Relaxed structures: Fm-3m BaF2(111) on I-42d SiO2(110)

5 cells of BaF2(111) on 3 of SiO2(110), with [1-21] along [001]; the film is strained by −3.2% and −4.8% in the plane and +3.7% along its normal. The learned potential PET-MAD placed the film on the substrate, for up to three pairs of terminations. DFT then relaxed up to 6 Å on each side of the interface, with the rest of the substrate held and the rest of the film rigid, and the same atoms of each slab alone.

The interface (30 Ba, 60 F, 66 O and 33 Si atoms), relaxed in r2SCAN+rVV10:
189
Lattice="-5.2997 5.0174 0 -4.4754 -10.0349 0 0 0 53.76" pbc="T T F"
O -3.749 -7.956 6.748
O -4.024 -2.938 6.748
O -4.299 2.079 6.748
Si -7.87 -2.54 7.604
Si -2.845 -2.54 7.604
Si -3.119 2.477 7.604
O -7.005 -6.091 7.883
O -7.28 -1.074 7.883
O -2.255 -1.074 7.883
O -7.041 -3.53 8.57
O -2.016 -3.53 8.57
O -2.291 1.488 8.57
Si -7.246 -5.047 9.093
Si -7.521 -0.03 9.093
Si -2.496 -0.03 9.093
O -8.75 -5.293 9.625
O -3.725 -5.293 9.625
O -4 -0.275 9.625
O -6.236 -5.298 10.321
O -6.51 -0.281 10.321
O -1.485 -0.281 10.321
Si -9.763 -5.018 10.847
Si -4.739 -5.018 10.847
Si -5.013 0 10.847
O -4.287 -8.507 11.335
O -4.562 -3.489 11.335
O -4.837 1.528 11.335
O -4.425 -6.001 12.086
O -4.7 -0.984 12.086
O -4.975 4.034 12.086
Si -4.613 -7.526 12.577
Si -4.888 -2.509 12.577
Si -5.162 2.509 12.577
O -6.125 -7.797 13.068
O -6.4 -2.779 13.068
O -1.375 -2.779 13.068
O -3.613 -7.797 13.813
O -3.888 -2.779 13.813
O -4.162 2.238 13.813
Si -7.4 -2.509 14.304
Si -2.375 -2.509 14.304
Si -2.65 2.509 14.304
O -6.938 -6.001 14.795
O -7.213 -0.984 14.795
O -2.188 -0.984 14.795
O -7.075 -3.492 15.54
O -2.05 -3.492 15.54
O -2.325 1.525 15.54
Si -7.263 -5.017 16.031
Si -2.238 -5.017 16.031
Si -2.513 0 16.031
O -8.775 -5.288 16.522
O -3.75 -5.288 16.522
O -4.025 -0.271 16.522
O -6.263 -5.288 17.268
O -6.537 -0.271 17.268
O -1.512 -0.271 17.268
Si -4.75 -5.017 17.759
Si -5.025 0 17.759
Si 0 0 17.759
O -4.288 -8.51 18.25
O -4.563 -3.492 18.25
O -4.837 1.525 18.25
O -4.425 -6.001 18.995
O -4.7 -0.984 18.995
O -4.975 4.034 18.995
Si -4.613 -7.526 19.486
Si -4.888 -2.509 19.486
Si -5.162 2.509 19.486
O -6.125 -7.844 19.957
O -6.407 -2.687 20.003
O -1.387 -2.74 19.957
O -3.631 -7.891 20.707
O -3.867 -2.726 20.735
O -4.175 2.192 20.716
Si -7.452 -2.5 21.219
Si -2.34 -2.471 21.231
Si -2.658 2.463 21.188
O -6.942 -6.008 21.563
O -7.555 -0.981 21.747
O -2.065 -0.988 21.81
O -7.018 -3.494 22.416
O -1.966 -3.503 22.416
O -2.351 1.521 22.459
Si -7.266 -5.046 22.808
Si -2.3 -4.963 22.98
Si -2.397 0.012 23.046
O -8.786 -5.26 23.275
O -3.87 -0.438 23.563
O -3.721 -4.869 23.746
O -6.282 -5.423 24.027
O -6.508 -0.496 24.053
O -1.363 -0.066 24.296
Si -5.049 0.115 24.524
Si -9.554 -4.911 24.654
Si -4.983 -4.811 24.748
O -5.069 1.593 24.933
O -9.134 -3.611 25.447
O -5.317 -3.583 25.672
F -4.708 3.993 25.749
F -4.612 -5.998 25.813
F -4.895 -0.791 25.921
Ba -7.521 -1.909 26.476
F -2.665 2.234 26.916
F -1.636 -1.72 27.083
Ba -5.055 1.688 27.494
F -2.156 -4.62 27.631
Ba -3.792 -2.611 27.641
Ba -6.588 -5.549 27.665
Ba -0.994 0.603 27.693
F -4.663 -7.048 28.477
F -6.295 -3.065 28.47
F -3.443 -0.166 28.596
F -4.413 4.033 28.648
F -6.606 -5.487 30.271
F -3.773 -2.57 30.254
F -0.981 0.551 30.32
F -5.11 1.568 30.273
F -7.835 -1.424 30.48
Ba -4.845 -7.133 31.252
Ba -6.14 -3.12 31.265
Ba -3.3 -0.12 31.255
Ba -4.489 3.891 31.302
Ba -2.04 -4.157 31.358
F -4.361 -4.796 32.276
F -8.436 -3.792 32.276
F -1.511 -1.785 32.276
F -5.586 -0.782 32.276
F -2.736 2.229 32.276
F -4.886 -7.151 33.998
F -2.035 -4.141 33.998
F -6.11 -3.137 33.998
F -3.26 -0.127 33.998
F -4.485 3.887 33.998
Ba -4.352 -4.803 34.981
Ba -8.427 -3.799 34.981
Ba -1.502 -1.792 34.981
Ba -5.577 -0.789 34.981
Ba -2.727 2.221 34.981
F -6.669 -5.465 35.962
F -3.819 -2.454 35.962
F -7.894 -1.451 35.962
F -0.969 0.556 35.962
F -5.044 1.56 35.962
F -4.344 -4.81 37.684
F -8.419 -3.806 37.684
F -1.494 -1.799 37.684
F -5.569 -0.796 37.684
F -2.718 2.215 37.684
Ba -6.66 -5.472 38.667
Ba -3.81 -2.461 38.667
Ba -7.885 -1.458 38.667
Ba -0.96 0.549 38.667
Ba -5.035 1.552 38.667
F -4.903 -7.137 39.648
F -2.053 -4.127 39.648
F -6.128 -3.123 39.648
F -3.277 -0.113 39.648
F -4.502 3.901 39.648
F -6.652 -5.479 41.371
F -3.802 -2.468 41.371
F -7.877 -1.465 41.371
F -0.952 0.542 41.371
F -5.027 1.546 41.371
Ba -4.896 -7.148 42.362
Ba -2.046 -4.138 42.362
Ba -6.121 -3.134 42.362
Ba -3.271 -0.124 42.362
Ba -4.496 3.89 42.362
F -4.364 -4.791 43.358
F -8.44 -3.788 43.358
F -1.514 -1.781 43.358
F -5.589 -0.777 43.358
F -2.739 2.233 43.358
F -4.894 -7.149 45.047
F -2.044 -4.138 45.047
F -6.119 -3.135 45.047
F -3.269 -0.124 45.047
F -4.494 3.89 45.047
Ba -4.363 -4.801 46.049
Ba -8.438 -3.798 46.049
Ba -1.513 -1.791 46.049
Ba -5.588 -0.787 46.049
Ba -2.738 2.223 46.049
F -6.678 -5.46 46.993
F -3.828 -2.449 46.993
F -7.903 -1.446 46.993
F -0.978 0.561 46.993
F -5.053 1.565 46.993

The strained slab of Fm-3m BaF2(111) alone (30 Ba and 60 F atoms), relaxed in r2SCAN+rVV10:
90
Lattice="-5.2997 5.0174 0 -4.4754 -10.0349 0 0 0 33.6" pbc="T T F"
F -4.34 -4.82 6.634
F -8.414 -3.816 6.634
F -1.492 -1.812 6.634
F -5.565 -0.81 6.633
F -2.715 2.204 6.63
Ba -6.658 -5.483 7.58
Ba -3.809 -2.472 7.58
Ba -7.883 -1.469 7.577
Ba -0.958 0.538 7.577
Ba -5.033 1.542 7.576
F -4.901 -7.145 8.577
F -2.048 -4.138 8.58
F -6.124 -3.131 8.582
F -3.274 -0.122 8.579
F -4.499 3.892 8.577
F -6.652 -5.487 10.267
F -3.802 -2.474 10.267
F -7.878 -1.472 10.267
F -0.95 0.534 10.266
F -5.025 1.538 10.268
Ba -4.896 -7.15 11.262
Ba -2.046 -4.141 11.262
Ba -6.122 -3.136 11.261
Ba -3.271 -0.125 11.263
Ba -4.497 3.888 11.262
F -4.364 -4.798 12.252
F -8.439 -3.794 12.252
F -1.514 -1.787 12.252
F -5.588 -0.784 12.252
F -2.738 2.227 12.252
F -4.888 -7.153 13.975
F -2.038 -4.143 13.975
F -6.113 -3.139 13.975
F -3.263 -0.129 13.975
F -4.488 3.885 13.975
Ba -4.355 -4.805 14.957
Ba -8.43 -3.802 14.957
Ba -1.504 -1.795 14.957
Ba -5.579 -0.791 14.957
Ba -2.729 2.219 14.957
F -6.672 -5.467 15.939
F -3.822 -2.456 15.939
F -7.897 -1.453 15.939
F -0.972 0.554 15.939
F -5.047 1.558 15.939
F -4.346 -4.812 17.661
F -8.421 -3.808 17.661
F -1.496 -1.801 17.661
F -5.571 -0.798 17.661
F -2.721 2.213 17.661
Ba -6.663 -5.474 18.644
Ba -3.813 -2.464 18.644
Ba -7.888 -1.46 18.644
Ba -0.963 0.547 18.644
Ba -5.038 1.55 18.644
F -4.905 -7.139 19.625
F -2.055 -4.129 19.625
F -6.13 -3.125 19.625
F -3.28 -0.115 19.625
F -4.505 3.899 19.625
F -6.655 -5.481 21.347
F -3.805 -2.47 21.347
F -7.88 -1.467 21.347
F -0.955 0.54 21.347
F -5.029 1.544 21.347
Ba -4.899 -7.151 22.339
Ba -2.049 -4.14 22.339
Ba -6.124 -3.137 22.339
Ba -3.273 -0.126 22.339
Ba -4.498 3.888 22.339
F -4.367 -4.793 23.335
F -8.442 -3.79 23.335
F -1.517 -1.783 23.335
F -5.592 -0.779 23.335
F -2.742 2.231 23.335
F -4.897 -7.151 25.023
F -2.047 -4.14 25.023
F -6.122 -3.137 25.023
F -3.271 -0.126 25.023
F -4.496 3.888 25.023
Ba -4.366 -4.804 26.026
Ba -8.441 -3.8 26.026
Ba -1.516 -1.793 26.026
Ba -5.591 -0.79 26.026
Ba -2.741 2.221 26.026
F -6.681 -5.462 26.97
F -3.83 -2.451 26.97
F -7.905 -1.448 26.97
F -0.98 0.559 26.97
F -5.055 1.563 26.97
